Relaxed point defects in CuSCaSrScO3 (P4/nmm)

Each is one defect in a periodic cell, named by the atoms that it adds and removes. Nearby atoms may have rearranged, and its site needn't be the most stable one. Unless it was free, the lattice is the bulk crystal's, which may come from another functional.

Ca in place of one S atom (Ca17Cu16O48S15Sc16Sr16, charge -1, atomic moments summing to 0.5 μB), relaxed in r2SCAN:
128
Lattice="7.9898 7.9898 0 -7.9898 7.9898 0 0 0 14.9565" pbc="T T T"
Cu -0.93 8.987 0.001
Cu 2.926 8.987 0.003
Cu -0.933 1.205 0.213
Cu 0.875 2.908 0.188
Cu -6.785 7.073 0.187
Cu -5.07 8.858 0.224
S -2.997 4.994 1.308
S -2.872 8.986 1.349
S 4.863 8.985 1.345
S -2.999 12.977 1.319
S 0.987 5.127 1.363
S 0.998 12.855 1.355
S 0.995 8.987 1.456
Ca 0.984 0.993 2.113
Ca -1.147 3.146 2.622
Ca -4.849 6.848 2.625
Ca 6.839 6.853 2.604
Ca -4.853 11.117 2.617
Ca -0.996 7 2.676
Ca 2.981 7.001 2.674
Ca -0.993 10.975 2.672
Ca 2.986 10.974 2.675
O -0.922 0.985 3.878
O 0.986 2.91 3.87
O -6.987 7.076 3.868
O -5.077 9.001 3.9
O -3.001 3 4.102
O -1.009 5.011 4.103
O 2.998 4.986 4.084
O -2.997 6.985 4.105
O 4.971 6.985 4.076
O -1.029 8.978 4.148
O -2.979 10.991 4.084
O -1.008 12.992 4.088
O 2.999 12.964 4.092
O 1.007 6.962 4.167
O 3.02 8.998 4.165
O 0.984 11.015 4.164
Sc 0.994 13.05 4.348
Sc 0.996 4.927 4.35
Sc -3.001 4.992 4.437
Sc 4.99 4.994 4.417
Sc -3.059 8.99 4.355
Sc 0.994 8.988 4.366
Sc 5.054 8.986 4.352
Sc 0.993 0.997 4.635
Sr -0.97 7.02 6.1
Sr 2.971 7.01 6.107
Sr -0.987 10.959 6.109
Sr 2.961 10.961 6.099
Sr -1.055 3.043 6.226
Sr -4.947 6.938 6.223
Sr 6.932 6.932 6.228
Sr -4.933 11.045 6.228
O 1.005 4.814 6.374
O -3.013 4.998 6.444
O 4.981 5.001 6.428
O -3.141 8.996 6.378
O 0.979 8.994 6.385
O 5.158 8.967 6.374
O 1.003 13.148 6.374
O 0.977 1.007 6.541
O -0.939 7.035 8.488
O 2.98 7.007 8.505
O 2.929 10.911 8.486
O -0.988 10.993 8.508
O -0.979 2.969 8.578
O -5.027 7.044 8.576
O -4.99 10.975 8.592
O -1.01 14.964 8.594
Sr 0.992 4.943 8.819
Sr -3.057 8.993 8.823
Sr 0.999 8.984 8.776
Sr 5.037 8.991 8.819
Sr 0.987 13.04 8.821
Sr -2.992 4.987 8.87
Sr -2.996 12.979 8.865
Sr -6.993 8.983 8.956
Sc -0.98 7.009 10.504
Sc 2.983 6.998 10.526
Sc -0.996 10.98 10.528
Sc 2.97 10.964 10.502
Sc -1.003 2.993 10.623
Sc 2.994 2.997 10.636
Sc -4.999 6.993 10.62
Sc 6.984 6.987 10.639
O -0.996 5.014 10.771
O 2.991 5.008 10.84
O -2.978 6.994 10.766
O 4.965 10.981 10.769
O 2.985 12.961 10.751
O 0.996 2.999 10.916
O 1 6.995 10.88
O 4.973 6.99 10.851
O -4.991 8.989 10.938
O -1 8.993 10.865
O 2.989 8.982 10.877
O 6.979 8.985 10.924
O -2.985 10.985 10.858
O 0.989 10.981 10.877
O -1.003 12.967 10.858
O 0.993 14.976 10.925
Ca -3.001 4.99 12.213
Ca 0.993 8.988 12.244
Ca 0.995 5.019 12.26
Ca 4.988 4.995 12.278
Ca -2.972 8.983 12.258
Ca 4.963 8.991 12.26
Ca 0.996 12.957 12.263
Ca 0.995 0.996 12.471
S -1.149 3.146 13.432
S -4.851 6.832 13.429
S 3.023 3.073 13.559
S -0.974 7.021 13.574
S 2.971 7.004 13.594
S -0.993 10.967 13.599
S 2.96 10.956 13.575
S -1.048 14.918 13.566
Cu -0.937 4.991 14.876
Cu 2.932 4.991 14.946
Cu -3.002 7.055 14.863
Cu 0.997 7.057 14.95
Cu 5 7.057 14.863
Cu -3.039 10.899 14.867
Cu 0.997 10.92 14.95
Cu 4.989 10.93 14.864
Cu -0.936 12.99 14.92
Cu 2.948 12.979 14.889

Ca in place of one Cu atom (Ca17Cu15O48S16Sc16Sr16, charge +1), loosely relaxed in r2SCAN:
128
Lattice="7.9898 7.9898 0 -7.9898 7.9898 0 0 0 14.9565" pbc="T T T"
Cu 0.851 3.109 0.001
Cu -1 4.99 0.009
Cu 2.995 8.991 0.006
Cu -1.005 12.981 0.009
Cu 2.996 5.18 0.08
Cu 2.993 12.798 0.082
S 0.785 0.993 1.315
S -2.783 8.988 1.314
S -2.983 4.952 1.373
S 0.983 5.028 1.368
S 5.007 5.036 1.371
S 1.041 8.985 1.39
S 4.95 8.992 1.389
S 0.984 12.932 1.376
Ca -1.025 2.997 2.714
Ca 2.994 3.103 2.744
Ca -4.993 6.883 2.746
Ca -0.973 6.989 2.713
Ca 2.996 7.021 2.72
Ca 6.965 6.989 2.712
Ca -0.974 10.986 2.714
Ca 2.996 10.956 2.723
O -4.994 8.987 3.879
O 1.01 3.003 4.043
O -6.98 6.984 4.04
O -3.007 6.984 4.041
O -3.009 10.993 4.04
O -0.989 0.998 4.105
O -2.991 2.996 4.089
O -0.999 4.993 4.088
O 2.995 5.019 4.071
O 0.993 6.991 4.086
O 4.998 6.992 4.088
O -1.009 8.988 4.105
O 2.996 8.989 4.105
O 0.992 10.985 4.09
O -0.999 12.984 4.089
O 2.996 12.959 4.076
Sc -6.967 8.988 4.349
Sc -2.994 4.992 4.413
Sc 0.996 4.996 4.411
Sc 4.995 4.995 4.411
Sc -3.021 8.989 4.35
Sc 0.992 8.988 4.414
Sc 4.999 8.988 4.414
Sc 0.996 12.982 4.412
Sr -0.985 2.989 6.131
Sr -1.01 6.996 6.132
Sr 2.995 6.998 6.143
Sr -1.016 10.98 6.13
Sr 2.997 10.98 6.141
Sr -0.987 14.987 6.132
Sr -4.994 7.001 6.173
Sr -4.991 10.974 6.172
O -3.009 5.023 6.421
O 1.016 4.965 6.42
O -6.91 8.987 6.37
O -3.077 8.986 6.371
O 0.984 8.988 6.421
O 5.007 8.988 6.422
O -3.015 12.957 6.42
O 1.011 13.013 6.42
O -0.974 2.992 8.531
O -1.021 6.997 8.531
O 2.995 6.979 8.532
O -1.027 10.981 8.53
O 2.999 10.993 8.528
O -0.972 14.982 8.531
O -4.997 7.089 8.584
O -4.994 10.891 8.585
Sr 1.003 1.003 8.776
Sr -3.005 5.012 8.82
Sr 1.007 4.976 8.819
Sr -3.002 8.986 8.778
Sr 1.004 8.99 8.81
Sr 4.99 8.983 8.809
Sr -3.005 12.97 8.818
Sr 1.009 12.993 8.819
Sc -1.001 2.999 10.538
Sc -0.995 6.987 10.54
Sc 2.997 6.984 10.538
Sc 6.987 6.987 10.539
Sc -0.995 10.989 10.538
Sc 2.996 10.992 10.535
Sc -4.992 7.017 10.605
Sc -4.994 10.959 10.606
O -4.993 5.004 10.842
O 2.997 4.981 10.845
O 2.996 8.988 10.845
O -2.997 3.001 10.864
O 0.991 2.984 10.915
O -0.999 4.993 10.866
O -6.998 7.002 10.911
O -2.988 7.003 10.913
O 1.001 6.984 10.869
O 4.993 6.985 10.872
O -0.971 8.988 10.871
O 6.966 8.988 10.87
O -2.988 10.973 10.912
O 1 10.992 10.868
O -0.999 12.983 10.867
O -4.994 8.988 11.096
Ca 0.881 0.997 12.208
Ca -2.994 4.965 12.239
Ca 0.997 5.02 12.243
Ca 4.996 5.02 12.242
Ca -2.879 8.989 12.207
Ca 1.029 8.988 12.233
Ca 4.964 8.989 12.232
Ca 0.997 12.955 12.24
S -1.045 3.004 13.58
S 2.991 3.231 13.65
S -4.989 6.752 13.646
S -0.957 6.982 13.585
S 2.999 7.039 13.578
S 6.958 6.982 13.589
S 2.993 10.941 13.576
S -0.96 10.994 13.585
Cu -2.864 6.855 14.949
Cu -0.831 8.986 14.9
Cu 6.819 8.991 14.899
Cu 0.881 14.824 14.949
Cu 1.029 7.024 14.953
Cu 4.971 7.032 14.953
Ca -4.996 8.987 14.951
Cu 1.02 10.94 14.953
Cu 4.961 10.953 14.953
Cu -2.867 11.116 14.952

Ca in place of one Sc atom (Ca17Cu16O48S16Sc15Sr16, charge -1), loosely relaxed in r2SCAN:
128
Lattice="7.9898 7.9898 0 -7.9898 7.9898 0 0 0 14.9565" pbc="T T T"
Cu -4.986 4.989 0.003
Cu -1.006 4.997 0.001
Cu 3.007 4.996 0.001
Cu -4.96 8.986 0.01
Cu -0.984 8.987 -0.001
Cu 2.982 8.985 -0.001
Cu 6.959 8.986 0.01
Cu -1.004 12.978 0.001
S -2.996 4.993 1.333
S 1.002 5.023 1.306
S -6.989 8.984 1.261
S -2.963 8.988 1.309
S 0.999 8.988 1.318
S 4.96 8.986 1.308
S -2.994 12.982 1.333
S 0.999 12.953 1.311
Ca -1.004 2.999 2.702
Ca 3.001 3 2.704
Ca -4.989 6.988 2.706
Ca -0.999 6.989 2.688
Ca 2.999 6.987 2.688
Ca -0.998 10.986 2.688
Ca 2.998 10.986 2.689
Ca -1 14.973 2.704
O 0.992 3.107 3.957
O 1.005 7.006 4.026
O -4.883 8.996 3.97
O -0.98 8.981 4.023
O 2.98 8.991 4.025
O 6.88 8.98 3.956
O 0.996 10.966 4.025
O 1.008 14.87 3.978
O -1.006 5.024 4.07
O 3.004 5.009 4.077
O -2.98 6.984 4.075
O 4.966 6.982 4.073
O -2.964 10.992 4.07
O 4.976 10.991 4.074
O -1.003 12.965 4.071
O 3.004 12.953 4.07
Ca 0.997 1 4.325
Sc -2.996 4.992 4.411
Sc 0.998 5.018 4.391
Sc -2.968 8.989 4.392
Sc 1 8.986 4.388
Sc 4.969 8.987 4.391
Sc -2.994 12.981 4.411
Sc 1 12.954 4.393
Sr -5.036 7.032 6.145
Sr -1.009 6.98 6.142
Sr 3.007 6.978 6.141
Sr 7.03 7.029 6.146
Sr -5.039 10.937 6.149
Sr -1.013 10.996 6.142
Sr 3.012 10.997 6.141
Sr -0.956 2.951 6.151
O -2.998 4.999 6.426
O 0.996 4.988 6.421
O 5.003 5.003 6.426
O -2.985 8.987 6.422
O 0.999 8.991 6.408
O 4.993 8.981 6.421
O 1.002 12.968 6.422
O 0.998 1.026 6.553
O -1.027 3.017 8.567
O -4.985 6.976 8.563
O -0.991 6.987 8.555
O 2.991 6.988 8.554
O -4.964 11.004 8.566
O -1.003 10.984 8.556
O 3.006 10.982 8.555
O -1.005 14.963 8.564
Sr -2.996 4.998 8.823
Sr 1 4.988 8.827
Sr 4.994 4.997 8.823
Sr -2.996 8.982 8.825
Sr 1 8.989 8.813
Sr 4.996 8.981 8.826
Sr 1.001 12.977 8.826
Sr 0.999 1.002 8.879
Sc -1.002 2.999 10.587
Sc -4.988 6.986 10.582
Sc -0.998 6.989 10.577
Sc 2.999 6.989 10.576
Sc -4.989 10.989 10.585
Sc -0.997 10.985 10.578
Sc 2.998 10.984 10.577
Sc -1.001 14.975 10.584
O -0.997 0.998 10.9
O 1 2.995 10.901
O -0.997 4.995 10.901
O 2.996 4.994 10.901
O -6.99 6.99 10.903
O -2.993 6.992 10.9
O 1 6.991 10.89
O 4.993 6.991 10.9
O -4.993 8.988 10.901
O -0.996 8.987 10.89
O 2.996 8.987 10.889
O -2.992 10.983 10.901
O 1 10.983 10.892
O 4.992 10.983 10.904
O -0.995 12.98 10.899
O 2.995 12.98 10.896
Ca -2.997 4.994 12.272
Ca 1 4.996 12.275
Ca -6.99 8.987 12.292
Ca -2.992 8.988 12.274
Ca 1 8.987 12.267
Ca 4.991 8.986 12.274
Ca -2.994 12.982 12.272
Ca 1 12.979 12.274
S -1.004 3 13.594
S -4.986 6.983 13.592
S -0.997 6.991 13.583
S 2.997 6.99 13.582
S -4.985 10.991 13.593
S -0.996 10.984 13.584
S 2.995 10.984 13.583
S -1.004 14.972 13.593
Cu -3.002 3.001 14.942
Cu -2.991 6.984 14.943
Cu 1 7.001 14.941
Cu 4.989 6.982 14.943
Cu -2.989 10.991 14.942
Cu 1.001 10.976 14.941
Cu 1.001 3.02 14.95
Cu 1 14.95 14.951

Cu in place of one O atom (Ca16Cu17O47S16Sc16Sr16, charge +1), relaxed in r2SCAN:
128
Lattice="7.9898 7.9898 0 -7.9898 7.9898 0 0 0 14.9565" pbc="T T T"
Cu -4.912 8.988 0.004
Cu -0.981 8.987 0.012
Cu 2.979 8.987 0.013
Cu 6.91 8.988 0.004
S -2.996 4.994 1.341
S 4.993 4.994 1.341
S -6.99 8.985 1.262
S 0.999 5.021 1.358
S -2.972 8.988 1.36
S 0.999 8.988 1.372
S 4.97 8.989 1.36
S 0.999 12.958 1.359
Ca -1.062 3.061 2.646
Ca 3.06 3.061 2.646
Ca -4.93 6.928 2.645
Ca 6.927 6.929 2.646
Ca -0.986 7.003 2.685
Ca 2.984 7.003 2.685
Ca -0.985 10.973 2.684
Ca 2.984 10.973 2.685
Sc 0.998 1.001 3.857
O 0.985 3.001 3.973
O -6.977 6.989 3.991
O -4.991 9.004 3.986
O 6.989 8.976 3.984
O -2.988 2.999 4.062
O -1.003 5.004 4.058
O 3 4.985 4.064
O -3.007 6.989 4.062
O 1.006 6.987 4.06
O 4.985 6.987 4.058
O -1.002 8.98 4.065
O 3 8.995 4.065
O -2.986 10.99 4.056
O 0.992 10.988 4.059
O -1.001 12.992 4.057
O 2.999 12.974 4.056
Sc -2.997 4.994 4.352
Sc 0.998 4.983 4.37
Sc 4.995 4.994 4.352
Sc -3.007 8.99 4.369
Sc 0.999 8.988 4.366
Sc 5.005 8.988 4.37
Sc 0.999 12.992 4.369
Sr -1.122 3.122 6.138
Sr -4.873 6.866 6.135
Sr 6.869 6.87 6.136
Sr -0.978 7.016 6.137
Sr 2.977 7.014 6.136
Sr -0.973 10.96 6.138
Sr 2.971 10.962 6.137
Sr -4.865 11.109 6.137
Cu 1 1.005 6.445
O -2.998 4.992 6.387
O 0.989 4.994 6.389
O -2.998 8.998 6.389
O 1.002 8.986 6.396
O 4.991 8.987 6.39
O -2.989 12.98 6.387
O 0.998 12.983 6.388
O -1.009 6.985 8.548
O 3.008 6.977 8.547
O -1.007 10.99 8.55
O 3.003 10.999 8.549
O -1.056 3.048 8.573
O 3.056 3.056 8.573
O -4.944 6.934 8.573
O 6.943 6.944 8.573
Sr -2.995 4.993 8.827
Sr 0.998 4.962 8.803
Sr -3.025 8.986 8.804
Sr 1.001 8.989 8.823
Sr 5.023 8.985 8.804
Sr -2.993 12.983 8.827
Sr 0.998 13.008 8.804
Sr -6.989 8.984 9.182
Sc -1.021 3.018 10.602
Sc -4.971 6.968 10.602
Sc -0.997 6.991 10.566
Sc 2.996 6.991 10.565
Sc -4.97 11.008 10.602
Sc -0.996 10.983 10.568
Sc 2.995 10.983 10.567
Sc -1.02 14.957 10.602
O -0.984 0.998 10.886
O 0.999 2.98 10.885
O -0.997 5.001 10.936
O 2.996 5.001 10.936
O -6.99 7.006 10.892
O -2.988 6.99 10.935
O 0.999 6.992 10.891
O 4.987 6.99 10.936
O -5.007 8.988 10.886
O -0.997 8.987 10.894
O 2.996 8.987 10.892
O -2.987 10.985 10.937
O 1 10.982 10.897
O 4.986 10.986 10.938
O -0.997 12.974 10.934
O 2.995 12.975 10.934
Ca -2.996 4.993 12.295
Ca 0.999 5.015 12.268
Ca 4.994 4.993 12.295
Ca -2.975 8.988 12.269
Ca 0.999 8.987 12.262
Ca 4.973 8.988 12.268
Ca 1 12.961 12.269
Ca 0.999 0.999 12.384
S -0.997 2.996 13.639
S 2.996 2.996 13.639
S -4.993 6.99 13.638
S -0.988 7.004 13.615
S 2.986 7.004 13.614
S 6.991 6.99 13.639
S -0.988 10.973 13.616
S 2.986 10.973 13.616
Cu -2.965 7 14.94
Cu 4.961 7 14.941
Cu -2.964 10.976 14.94
Cu 4.963 10.977 14.94
Cu 0.999 14.891 14.949
Cu 1 3.085 14.95
Cu -0.991 5.035 14.952
Cu 2.989 5.036 14.952
Cu 0.999 7.015 14.954
Cu 1 10.961 14.953
Cu -0.991 12.942 14.953
Cu 2.988 12.942 14.953

Cu in place of one O atom (Ca16Cu17O47S16Sc16Sr16, charge +3), loosely relaxed in r2SCAN:
128
Lattice="7.9898 7.9898 0 -7.9898 7.9898 0 0 0 14.9565" pbc="T T T"
Cu -1.012 4.999 0.004
Cu 2.99 5.189 0.036
Cu 2.998 8.988 0.023
Cu 2.992 12.788 0.04
Cu -1.01 12.982 0.006
S 0.98 5.018 1.344
S 5.004 5.016 1.349
S 0.98 12.956 1.346
S -2.985 4.969 1.351
S 0.988 8.988 1.431
S 5.016 8.988 1.425
S 0.916 0.997 1.508
S -2.82 8.988 1.506
Cu -4.941 8.988 1.588
Ca 2.988 3.493 2.622
Ca -5 6.494 2.619
Ca -1.047 3.036 2.679
Ca -0.944 6.945 2.677
Ca 6.943 6.948 2.679
Ca 2.997 7.07 2.735
Ca 2.998 10.907 2.737
Ca -0.94 11.029 2.678
O -0.998 4.994 4.031
O -0.999 12.978 4.031
O -2.92 2.982 4.097
O 1.259 2.981 4.089
O -6.73 7.003 4.088
O -3.265 7.008 4.085
O 0.923 7.006 4.089
O 5.072 7.004 4.094
O 3 8.986 4.108
O -3.27 10.968 4.087
O 0.928 10.969 4.094
O -0.937 0.999 4.246
O 2.995 5.202 4.153
O 2.996 12.778 4.155
O -1.057 8.991 4.289
Sc 0.979 0.998 4.357
Sc -2.988 4.977 4.443
Sc 0.991 5.014 4.446
Sc 5 5.009 4.443
Sc -2.976 8.989 4.362
Sc 0.99 12.962 4.447
Sc 0.992 8.987 4.458
Sc 5.006 8.987 4.453
Sr -1.031 3.042 6.189
Sr 2.995 3.04 6.216
Sr -4.997 6.948 6.219
Sr -0.967 6.945 6.193
Sr 2.996 7.048 6.197
Sr 3.003 10.924 6.196
Sr -0.972 11.032 6.192
Sr -1.027 14.933 6.19
O -6.676 8.988 6.329
O -3.335 8.985 6.33
O -2.869 4.994 6.435
O 0.874 5.003 6.436
O -2.868 12.992 6.434
O 0.873 12.967 6.437
O 1.109 8.989 6.454
O 4.915 8.983 6.452
O -0.952 2.885 8.558
O 2.995 3.097 8.602
O 2.998 6.848 8.577
O -5.002 6.888 8.602
O -1.046 7.107 8.56
O 7.043 7.106 8.559
O -1.055 10.866 8.558
O 3.005 11.13 8.575
Sr -6.978 8.989 8.775
Sr -3.009 8.987 8.774
Sr -3.039 5.005 8.853
Sr 1.039 4.977 8.853
Sr 4.95 4.982 8.852
Sr 0.967 8.988 8.852
Sr 5.02 8.984 8.854
Sr 1.04 12.995 8.854
Sc -0.998 2.995 10.564
Sc 2.993 2.999 10.614
Sc -4.997 6.987 10.614
Sc -1.003 6.994 10.566
Sc 2.998 6.97 10.583
Sc 6.992 6.991 10.564
Sc -1.003 10.979 10.563
Sc 2.997 11.005 10.582
O 2.996 8.987 10.827
O -2.993 3.006 10.911
O 0.991 3 10.941
O -1.001 4.994 10.877
O -2.995 6.99 10.935
O 0.995 6.982 10.903
O 4.998 6.98 10.912
O -4.997 8.988 10.908
O -0.967 8.987 10.942
O 6.956 8.988 10.932
O -2.994 10.986 10.935
O 0.995 10.992 10.902
O -1.001 12.98 10.875
O 0.992 14.975 10.944
O -4.995 4.998 10.999
O 2.995 4.988 11
Ca 0.905 0.999 12.185
Ca -2.911 8.988 12.191
Ca 1.026 8.987 12.24
Ca 4.963 8.988 12.239
Ca -2.978 4.982 12.272
Ca 0.977 5.007 12.273
Ca -2.977 12.992 12.272
Ca 0.978 12.967 12.272
S 2.992 7.052 13.61
S 2.993 10.925 13.611
S -0.982 2.998 13.67
S 3.003 3.106 13.698
S -4.985 6.878 13.698
S -1.013 6.987 13.663
S -1.014 10.991 13.663
S -0.979 14.979 13.672
Cu -5.016 8.987 14.204
Cu -0.801 8.988 14.845
Cu 6.781 8.989 14.837
Cu 4.954 7.013 14.948
Cu -2.993 7.186 14.95
Cu 0.993 2.804 14.951
Cu 1.026 7.028 14.953
Cu -6.994 7.184 14.95
Cu -2.994 10.792 14.952
Cu 1.024 10.945 14.954
Cu 4.954 10.962 14.951

Cu in place of one O atom (Ca16Cu17O47S16Sc16Sr16, charge -1, atomic moments summing to 0.7 μB), loosely relaxed in r2SCAN:
128
Lattice="7.9898 7.9898 0 -7.9898 7.9898 0 0 0 14.9565" pbc="T T T"
Cu -1.003 4.989 0.005
Cu -4.997 8.989 0
Cu -0.956 8.989 0.005
Cu 2.996 8.989 0.014
Cu 6.931 8.989 0.008
Cu -1.004 12.989 0.004
S 0.986 0.999 1.297
S -3.009 4.97 1.315
S 0.992 5.015 1.319
S 4.981 5.017 1.316
S -2.987 8.989 1.305
S 0.997 8.989 1.35
S 4.968 8.988 1.333
S 0.991 12.963 1.319
Ca -1.05 3.009 2.677
Ca 2.973 3 2.656
Ca -5.017 6.988 2.656
Ca -0.998 6.997 2.66
Ca 3 6.989 2.679
Ca 6.94 6.979 2.677
Ca -0.998 10.98 2.66
Ca 3 10.989 2.679
O 0.961 3.014 3.917
O 6.941 8.989 3.898
O 0.961 14.964 3.917
O -5.01 5.011 4.045
O -1.021 5.022 4.014
O 2.98 4.977 4.045
O -3.009 7.006 3.961
O 1.004 6.993 4.009
O -5.007 8.989 3.968
O -0.998 8.989 4.045
O 2.996 8.989 3.954
O -3.009 10.971 3.962
O 1.005 10.985 4.008
O -1.021 12.956 4.014
O 4.97 6.973 4.113
O 4.97 11.005 4.114
Sc 0.961 0.999 4.233
Sc -3.013 8.989 4.332
Sc 1.007 8.989 4.332
Sc -3.017 5.03 4.359
Sc 0.981 4.989 4.351
Sc 4.982 8.989 4.408
Sc -3.017 12.948 4.359
Sc 0.981 12.988 4.351
Sr -0.987 7.015 6.135
Sr 2.953 7.027 6.134
Sr -0.985 10.962 6.135
Sr 2.951 10.952 6.133
Sr -1.08 3.224 6.189
Sr -4.914 6.992 6.175
Sr -4.915 10.985 6.175
Sr -1.081 14.755 6.189
O -2.982 5.14 6.378
O 0.901 5.102 6.37
O -2.97 8.989 6.364
O 1.031 8.988 6.376
O 4.684 8.99 6.398
O -2.983 12.838 6.379
O 0.9 12.876 6.371
Cu 0.745 0.999 6.65
O 2.964 6.821 8.543
O 2.966 11.157 8.543
O -1.271 3.292 8.597
O -4.844 7.01 8.641
O -0.97 7.059 8.577
O -0.971 10.919 8.577
O -4.843 10.969 8.64
O -1.27 14.686 8.597
Sr 5.192 8.988 8.72
Sr 1.002 4.984 8.786
Sr -3.041 5.059 8.806
Sr -2.98 8.988 8.805
Sr 0.974 8.99 8.825
Sr -3.041 12.92 8.806
Sr 1.003 12.993 8.786
Sr -6.795 8.989 9.117
Sc 3.018 6.976 10.547
Sc 3.018 11.002 10.547
Sc -1.031 3.045 10.562
Sc -0.978 6.999 10.603
Sc -0.978 10.978 10.603
Sc -1.031 14.932 10.562
O -0.981 0.999 10.746
Sc -4.948 6.974 10.66
Sc -4.948 11.004 10.66
O 0.999 3.005 10.827
O 3.002 8.989 10.792
O 0.999 14.972 10.827
O 1.024 6.984 10.913
O 1.025 10.993 10.913
O -4.967 4.994 10.979
O -0.984 5.017 10.995
O 3.022 4.994 10.979
O -2.962 7.016 10.981
O 4.989 6.991 11.003
O -5.009 8.989 10.999
O -0.949 8.989 10.961
O -2.963 10.962 10.981
O 4.989 10.986 11.002
O -0.984 12.96 10.995
Ca 4.98 8.989 12.241
Ca 0.961 0.999 12.332
Ca -2.976 4.987 12.313
Ca 1.01 5.009 12.276
Ca -2.955 8.989 12.315
Ca 1.046 8.989 12.265
Ca -2.976 12.99 12.313
Ca 1.01 12.969 12.276
S -0.988 2.972 13.596
S 2.978 3.005 13.625
S -5.012 6.983 13.625
S -0.982 6.99 13.637
S 2.996 7.016 13.605
S 7.001 7.016 13.596
S -0.982 10.988 13.637
S 2.996 10.962 13.605
Cu 4.992 7.002 14.928
Cu 1.034 10.97 14.95
Cu 4.992 10.975 14.928
Cu 0.966 3.022 14.954
Cu 2.984 5.003 14.954
Cu -2.994 6.994 14.951
Cu 1.034 7.008 14.95
Cu -2.994 10.983 14.951
Cu 2.984 12.975 14.954
Cu 0.965 14.956 14.954

Cu in place of one O atom (Ca16Cu17O47S16Sc16Sr16, charge -3), loosely relaxed in r2SCAN:
128
Lattice="7.9898 7.9898 0 -7.9898 7.9898 0 0 0 14.9565" pbc="T T T"
Cu -4.991 5.002 0.024
Cu -2.944 6.993 -0.001
Cu -0.995 8.923 0.011
Cu 2.993 8.924 0.01
Cu -1.009 12.995 0.022
S -2.95 4.987 1.311
S 1.002 5.043 1.283
S 4.949 4.998 1.32
S -7.004 8.961 1.254
S -3.003 8.993 1.313
S 0.996 8.989 1.339
S 4.981 8.982 1.326
S 0.996 12.978 1.299
Ca -0.97 10.991 2.647
Ca 2.963 10.99 2.648
Ca -1.03 3.034 2.681
Ca 3.02 3.037 2.679
Ca -0.956 6.902 2.7
Ca 2.959 6.903 2.706
Ca -5.051 7.101 2.692
Ca 7.032 7.102 2.707
O 0.998 3.074 3.642
O -5.032 5.047 3.89
O -0.972 8.947 3.927
O 2.964 8.947 3.915
O -0.969 13.029 3.892
O -1.056 1.087 3.987
O 0.999 6.924 3.977
O -3.001 7 4.001
O 4.996 6.999 4.046
O -4.952 9.069 3.992
O -2.889 11.003 4.017
O 4.877 11.012 4.019
O -6.997 7.067 4.083
O 0.997 10.984 4.062
O -1.03 4.962 4.196
O 3.023 4.958 4.198
Sc 0.998 8.943 4.308
Sc -2.957 8.991 4.315
Sc 4.945 8.999 4.33
Sc 0.996 13.03 4.319
Sc 0.993 1.179 4.423
Sc -3.069 5.022 4.368
Sc -2.93 13.001 4.378
Sc 0.997 4.89 4.564
Sr -0.909 10.981 6.137
Sr 2.897 10.98 6.14
Sr -1.425 3.003 6.228
Sr -5.046 6.977 6.175
Sr -0.969 7.044 6.154
Sr 2.963 7.056 6.152
Sr -4.594 10.949 6.215
Sr -0.932 14.925 6.191
O -2.786 9.061 6.34
O 4.739 9.097 6.345
O -3.257 4.994 6.371
O 0.991 9.004 6.351
O -2.748 12.934 6.378
O 0.994 12.944 6.352
O 1.001 5.606 6.473
Cu 0.943 1.429 6.72
Sr 0.997 4.556 8.524
O 3.315 7.01 8.531
O -1.27 7.055 8.545
O -1.379 3.354 8.609
O -0.879 10.954 8.589
O 2.851 10.998 8.58
O -4.608 11.214 8.614
O -5.018 6.841 8.677
Sr 5.083 8.908 8.743
O -0.975 14.761 8.674
Sr -3.109 5.08 8.786
Sr -3.042 8.941 8.767
Sr 0.991 9.019 8.796
Sr 0.995 12.937 8.799
Sr -2.897 13.024 8.791
Sr -6.971 8.668 9.086
Sc -1.062 3.029 10.537
Sc -1.005 6.94 10.519
Sc 3.024 6.942 10.5
Sc -0.983 10.94 10.611
Sc 2.991 10.943 10.589
Sc -4.928 10.998 10.561
O 1 2.961 10.725
Sc -4.982 6.938 10.695
Sc -1.004 14.915 10.681
O 1.011 6.995 10.778
O 6.952 8.98 10.803
O -0.991 8.939 10.905
O 3.01 8.942 10.879
O -4.962 8.977 10.884
O -0.999 4.987 11.038
O 3.017 4.981 10.989
O -2.991 6.946 10.981
O 5 6.941 10.994
O 1.006 10.911 10.996
O -2.956 10.95 11.021
O 4.962 10.965 11.018
O -0.962 12.922 10.998
O 2.967 12.931 10.981
O 1.001 14.969 11.052
Ca 1.013 4.995 12.19
Ca 0.995 1.051 12.279
Ca -2.983 4.959 12.314
Ca -2.963 8.95 12.278
Ca 1.012 8.906 12.251
Ca 4.973 8.958 12.256
Ca -3.001 12.949 12.311
Ca 1.007 12.913 12.331
S -0.964 2.954 13.574
S 2.963 2.986 13.569
S -4.955 6.984 13.627
S -0.96 6.987 13.591
S 2.988 6.992 13.583
S 6.97 6.981 13.602
S -1.009 10.961 13.654
S 3.01 10.958 13.651
Cu -2.955 2.985 14.946
Cu -0.985 4.964 14.93
Cu 2.994 4.974 14.929
Cu 1.026 6.994 14.943
Cu 1 10.925 14.945
Cu -3.025 10.986 14.947
Cu 0.991 14.986 14.924
Cu 0.997 3.058 14.95
Cu 4.991 6.989 14.95
Cu -4.99 9.045 14.953
Cu 6.938 8.996 14.955
